Relaxed structures: R-3 CaPdF6(01-12) on Fd-3m Si(110)

3 cells of CaPdF6(01-12) on 4 of Si(110), with [01-1-1] along [001]; the film is strained by +1.2% and −4.8% in the plane and +1.1% along its normal. The learned potential PET-MAD placed the film on the substrate, for up to three pairs of terminations. DFT then relaxed up to 6 Å on each side of the interface, with the rest of the substrate held and the rest of the film rigid, and the same atoms of each slab alone.

The interface (15 Ca, 90 F, 8 H, 15 Pd and 96 Si atoms), relaxed in r2SCAN+rVV10:
224
Lattice="0 5.431 0 -15.3612 0 0 0 0 56" pbc="T T F"
H -15.353 2.223 6.804
H -11.513 2.223 6.804
H -7.673 2.223 6.804
H -3.832 2.223 6.804
H -13.43 4.58 6.804
H -9.589 4.58 6.804
H -5.749 4.58 6.804
H -1.909 4.58 6.804
Si -13.434 0.02 8.019
Si -9.593 0.02 8.019
Si -5.753 0.02 8.019
Si -1.913 0.02 8.019
Si -15.353 1.355 8.02
Si -11.513 1.355 8.02
Si -7.672 1.355 8.02
Si -3.832 1.355 8.02
Si -15.355 2.723 9.92
Si -11.515 2.723 9.92
Si -7.675 2.723 9.92
Si -3.834 2.723 9.92
Si -13.434 4.077 9.918
Si -9.594 4.077 9.918
Si -5.754 4.077 9.918
Si -1.913 4.077 9.918
Si -13.439 0.004 11.834
Si -9.598 0.004 11.834
Si -5.758 0.004 11.834
Si -1.918 0.004 11.834
Si -15.357 1.359 11.832
Si -11.517 1.359 11.832
Si -7.677 1.359 11.832
Si -3.836 1.359 11.832
Si -11.521 2.716 13.747
Si -7.681 2.716 13.747
Si -3.84 2.716 13.747
Si 0 2.716 13.747
Si -13.441 4.073 13.747
Si -9.601 4.073 13.747
Si -5.76 4.073 13.747
Si -1.92 4.073 13.747
Si -13.441 0 15.667
Si -9.601 0 15.667
Si -5.76 0 15.667
Si -1.92 0 15.667
Si -11.521 1.358 15.667
Si -7.681 1.358 15.667
Si -3.84 1.358 15.667
Si 0 1.358 15.667
Si -11.521 2.716 17.587
Si -7.681 2.716 17.587
Si -3.84 2.716 17.587
Si 0 2.716 17.587
Si -13.441 4.073 17.587
Si -9.601 4.073 17.587
Si -5.76 4.073 17.587
Si -1.92 4.073 17.587
Si -13.441 0 19.508
Si -9.601 0 19.508
Si -5.76 0 19.508
Si -1.92 0 19.508
Si -11.521 1.358 19.508
Si -7.681 1.358 19.508
Si -3.84 1.358 19.508
Si 0 1.358 19.508
Si -11.521 2.716 21.428
Si -7.681 2.716 21.428
Si -3.84 2.716 21.428
Si 0 2.716 21.428
Si -13.441 4.073 21.428
Si -9.601 4.073 21.428
Si -5.76 4.073 21.428
Si -1.92 4.073 21.428
Si -13.441 0 23.348
Si -9.601 0 23.348
Si -5.76 0 23.348
Si -1.92 0 23.348
Si -11.521 1.358 23.348
Si -7.681 1.358 23.348
Si -3.84 1.358 23.348
Si 0 1.358 23.348
Si -15.345 2.753 25.246
Si -1.935 4.051 25.226
Si -11.478 2.708 25.282
Si -7.716 2.697 25.295
Si -3.866 2.724 25.271
Si -13.401 4.078 25.286
Si -9.596 4.115 25.299
Si -5.791 4.075 25.274
Si -1.956 0.01 27.086
Si -5.792 0.04 27.169
Si -13.388 0.089 27.16
Si -7.774 1.325 27.224
Si -0.014 1.342 27.151
Si -11.393 1.365 27.226
Si -3.854 1.396 27.218
Si -9.603 5.224 27.381
Si -0.006 2.932 28.832
Si -3.844 2.789 29.149
Si -13.403 4.138 29.062
Si -5.771 4.107 29.072
Si -1.937 4.16 29.062
Si -11.545 2.714 29.181
Si -7.62 2.665 29.175
Si -9.557 3.841 29.759
F -1.779 5.402 30.074
F -9.518 5.377 30.246
F -12.048 1.693 30.348
F -5.672 5.079 30.336
F -7.317 1.662 30.397
F -13.576 4.973 30.435
F -3.87 1.898 30.511
F -9.476 3.22 31.331
F -0.386 3.589 31.806
F -3.055 4.016 32.074
F -10.786 0.408 32.483
F -11.897 3.248 32.507
F -6.219 3.406 32.581
Ca -14.071 2.428 32.686
Pd -1.479 5.035 32.692
F -5.466 0.593 32.781
F -15.173 0.623 32.872
Ca -4.267 2.388 32.977
Pd -7.029 5.021 33.332
Ca -9.845 2.17 33.395
Pd -12.279 4.988 33.373
F -2.468 1.074 33.741
F -8.612 3.988 34.002
F -7.854 1.249 34.132
F -12.749 1.311 34.189
F -13.774 4.004 34.278
F -3.555 3.906 34.569
F -10.973 3.282 35.172
F -10.264 0.624 35.32
F -0.851 3.453 35.341
F -15.352 0.624 35.515
F -5.977 3.457 35.481
F -5.076 0.625 35.552
Pd -14.682 4.361 36.148
Pd -9.52 4.352 36.059
Ca -1.854 1.638 36.162
Pd -4.433 4.354 36.207
Ca -7.02 1.628 36.282
Ca -12.095 1.643 36.353
F -14.017 2.7 36.828
F -8.896 2.7 36.828
F -3.776 2.7 36.828
F -13.113 5.208 36.879
F -7.993 5.208 36.879
F -2.872 5.208 36.879
F -10.394 4.679 37.895
F -5.274 4.679 37.895
F -0.153 4.679 37.895
F -11.299 1.924 38.305
F -6.178 1.924 38.305
F -1.058 1.924 38.305
F -13.699 1.4 39.325
F -8.578 1.4 39.325
F -3.458 1.4 39.325
F -12.797 3.905 39.371
F -7.677 3.905 39.371
F -2.556 3.905 39.371
Pd -12.125 2.236 40.003
Pd -7.005 2.236 40.003
Pd -1.885 2.236 40.003
Ca -14.687 4.951 40.001
Ca -9.567 4.951 40.001
Ca -4.447 4.951 40.001
F -11.457 0.565 40.633
F -6.336 0.565 40.633
F -1.216 0.565 40.633
F -10.553 3.073 40.683
F -5.432 3.073 40.683
F -0.312 3.073 40.683
F -12.954 2.544 41.7
F -7.834 2.544 41.7
F -2.713 2.544 41.7
F -13.859 5.22 42.109
F -8.739 5.22 42.109
F -3.618 5.22 42.109
F -11.139 4.696 43.129
F -6.018 4.696 43.129
F -0.898 4.696 43.129
F -15.357 1.769 43.176
F -10.237 1.769 43.176
F -5.116 1.769 43.176
Pd -14.686 0.101 43.807
Pd -9.565 0.101 43.807
Pd -4.445 0.101 43.807
Ca -12.127 2.816 43.806
Ca -7.007 2.816 43.806
Ca -1.886 2.816 43.806
F -14.032 3.854 44.442
F -8.912 3.854 44.442
F -3.791 3.854 44.442
F -13.116 0.942 44.488
F -7.996 0.942 44.488
F -2.876 0.942 44.488
F -10.463 0.41 45.469
F -5.343 0.41 45.469
F -0.222 0.41 45.469
F -11.414 3.074 45.976
F -6.293 3.074 45.976
F -1.173 3.074 45.976
F -13.877 2.583 46.99
F -8.756 2.583 46.99
F -3.636 2.583 46.99
F -12.966 5.128 46.967
F -7.846 5.128 46.967
F -2.725 5.128 46.967
Ca -14.912 0.705 47.547
Ca -9.792 0.705 47.547
Ca -4.672 0.705 47.547
Pd -12.32 3.465 47.654
Pd -7.2 3.465 47.654
Pd -2.08 3.465 47.654
F -11.644 1.797 48.334
F -6.524 1.797 48.334
F -1.404 1.797 48.334
F -10.766 4.333 48.348
F -5.646 4.333 48.348
F -0.525 4.333 48.348
F -13.245 3.862 49.243
F -8.124 3.862 49.243
F -3.004 3.862 49.243

The strained slab of R-3 CaPdF6(01-12) alone (15 Ca, 90 F and 15 Pd atoms), relaxed in r2SCAN+rVV10:
120
Lattice="0 5.431 0 -15.3612 0 0 0 0 32" pbc="T T F"
F -10.662 0.02 6.885
F -5.481 0.521 6.916
F -0.1 1.849 7.032
F -2.548 0.258 7.072
F -12.304 2.395 7.289
F -7.404 2.71 7.368
F -13.254 5.277 7.601
F -8.045 0.119 7.747
F -2.409 2.855 7.92
Pd -11.738 0.815 8.234
Pd -6.594 1.229 8.299
Pd -1.429 1.244 8.272
Ca -9.27 3.791 8.281
Ca -4.022 4.403 8.307
Ca -14.169 3.357 8.358
F -0.467 5.05 8.604
F -10.218 1.81 8.836
F -5.13 2.367 8.774
F -11.218 4.683 9.194
F -5.904 5.173 9.272
F -0.39 2.208 9.544
F -2.682 0.772 9.661
F -12.792 1.586 9.689
F -7.617 1.808 9.827
F -13.77 4.086 10.443
F -8.668 4.156 10.41
F -3.528 3.903 10.465
F -15.297 0.646 11.515
F -10.198 0.644 11.489
F -5.005 0.665 11.52
F -11.103 3.526 11.462
F -5.998 3.559 11.462
F -0.937 3.626 11.534
Ca -1.906 1.658 11.935
Ca -12.129 1.662 12.044
Ca -6.971 1.661 12.061
Pd -14.659 4.391 12.115
Pd -9.533 4.391 12.101
Pd -4.404 4.375 12.106
F -13.987 2.715 12.715
F -8.867 2.715 12.715
F -3.746 2.715 12.715
F -13.083 5.223 12.765
F -7.963 5.223 12.765
F -2.842 5.223 12.765
F -10.364 4.694 13.782
F -5.244 4.694 13.782
F -0.123 4.694 13.782
F -11.269 1.94 14.191
F -6.149 1.94 14.191
F -1.028 1.94 14.191
F -13.669 1.415 15.211
F -8.549 1.415 15.211
F -3.428 1.415 15.211
F -12.767 3.92 15.258
F -7.647 3.92 15.258
F -2.526 3.92 15.258
Pd -12.095 2.251 15.889
Pd -6.975 2.251 15.889
Pd -1.855 2.251 15.889
Ca -14.658 4.967 15.887
Ca -9.537 4.967 15.887
Ca -4.417 4.967 15.887
F -11.427 0.58 16.52
F -6.306 0.58 16.52
F -1.186 0.58 16.52
F -10.523 3.088 16.57
F -5.402 3.088 16.57
F -0.282 3.088 16.57
F -12.924 2.559 17.586
F -7.804 2.559 17.586
F -2.683 2.559 17.586
F -13.829 5.235 17.996
F -8.709 5.235 17.996
F -3.588 5.235 17.996
F -11.109 4.711 19.016
F -5.988 4.711 19.016
F -0.868 4.711 19.016
F -15.327 1.785 19.063
F -10.207 1.785 19.063
F -5.087 1.785 19.063
Pd -14.656 0.116 19.694
Pd -9.535 0.116 19.694
Pd -4.415 0.116 19.694
Ca -12.097 2.832 19.692
Ca -6.977 2.832 19.692
Ca -1.857 2.832 19.692
F -14.002 3.869 20.328
F -8.882 3.869 20.328
F -3.761 3.869 20.328
F -13.086 0.957 20.374
F -7.966 0.957 20.374
F -2.846 0.957 20.374
F -10.433 0.426 21.356
F -5.313 0.426 21.356
F -0.193 0.426 21.356
F -11.384 3.089 21.862
F -6.263 3.089 21.862
F -1.143 3.089 21.862
F -13.847 2.598 22.877
F -8.726 2.598 22.877
F -3.606 2.598 22.877
F -12.936 5.144 22.853
F -7.816 5.144 22.853
F -2.695 5.144 22.853
Ca -14.883 0.721 23.433
Ca -9.762 0.721 23.433
Ca -4.642 0.721 23.433
Pd -12.29 3.48 23.541
Pd -7.17 3.48 23.541
Pd -2.05 3.48 23.541
F -11.614 1.812 24.221
F -6.494 1.812 24.221
F -1.374 1.812 24.221
F -10.736 4.348 24.234
F -5.616 4.348 24.234
F -0.495 4.348 24.234
F -13.215 3.877 25.13
F -8.095 3.877 25.13
F -2.974 3.877 25.13
